Relaxed crystal structures

VWCl5 (Cm), relaxed in r2SCAN+U:
{"group": "Cm", "cell": {"a": 12.517, "b": 3.608, "c": 8.961, "beta": 122.22}, "sites": [["W", "2a", 0, 0, 0], ["V", "2a", 0.606, 0, 0.4249], ["Cl", "2a", 0.4121, 0, 0.1016], ["Cl", "2a", 0.5941, 0, 0.9192], ["Cl", "2a", 0.1882, 0, 0.3069], ["Cl", "2a", 0.0126, 0, 0.4988], ["Cl", "2a", 0.8107, 0, 0.7107]]}

VPoCl6 (R3), relaxed in r2SCAN+U:
{"group": "R3", "cell": {"a": 6.566, "c": 18.46}, "sites": [["Po", "3a", 0, 0, 0], ["V", "3a", "1/3", "2/3", -0.0002], ["Cl", "9b", 0.3175, 0.3478, 0.0784], ["Cl", "9b", 0.0303, 0.3466, 0.9212]]}

V2WCl7 (Cm), relaxed in r2SCAN+U:
{"group": "Cm", "cell": {"a": 12.483, "b": 3.605, "c": 10.71, "beta": 95.32}, "sites": [["W", "2a", 0, 0, 0], ["V", "2a", 0.5734, 0, 0.3019], ["V", "2a", 0.1459, 0, 0.5903], ["Cl", "2a", 0.6324, 0, 0.0778], ["Cl", "2a", 0.3713, 0, 0.9407], ["Cl", "2a", 0.071, 0, 0.8019], ["Cl", "2a", 0.9418, 0, 0.2196], ["Cl", "2a", 0.2026, 0, 0.3656], ["Cl", "2a", 0.512, 0, 0.5111], ["Cl", "2a", 0.7713, 0, 0.65]]}

VTcCl6 (P-1), relaxed in r2SCAN+U:
{"group": "P-1", "cell": {"a": 6.457, "b": 6.898, "c": 9.676, "alpha": 89.95, "beta": 67.98, "gamma": 74.37}, "sites": [["V", "2i", 0.0003, 0.7327, 0.7499], ["Tc", "2i", 0.0001, 0.2583, 0.7499], ["Cl", "2i", 0.0001, 0.2519, 0.5079], ["Cl", "2i", 0, 0.254, 0.992], ["Cl", "2i", 0.2836, 0.9247, 0.1782], ["Cl", "2i", 0.284, 0.9326, 0.6798], ["Cl", "2i", 0.3064, 0.4131, 0.6724], ["Cl", "2i", 0.306, 0.4322, 0.1746]]}

VTcCl6 (P31m), relaxed in r2SCAN+U:
{"group": "P31m", "cell": {"a": 6.387, "c": 5.888}, "sites": [["Tc", "1a", 0, 0, 0], ["V", "1a", 0, 0, 0.4785], ["Cl", "3c", 0.3024, 0, 0.2331], ["Cl", "3c", 0.7071, 0, 0.7494]]}

VPoCl6 (P-31m), relaxed in r2SCAN+U:
{"group": "P-31m", "cell": {"a": 6.494, "c": 6.583}, "sites": [["Po", "1a", 0, 0, 0], ["V", "1b", 0, 0, 0.5], ["Cl", "6k", 0.3038, 0, 0.264]]}

VTeCl6 (P-31m), relaxed in r2SCAN+U:
{"group": "P-31m", "cell": {"a": 6.461, "c": 6.481}, "sites": [["Te", "1a", 0, 0, 0], ["V", "1b", 0, 0, 0.5], ["Cl", "6k", 0.3022, 0, 0.2585]]}
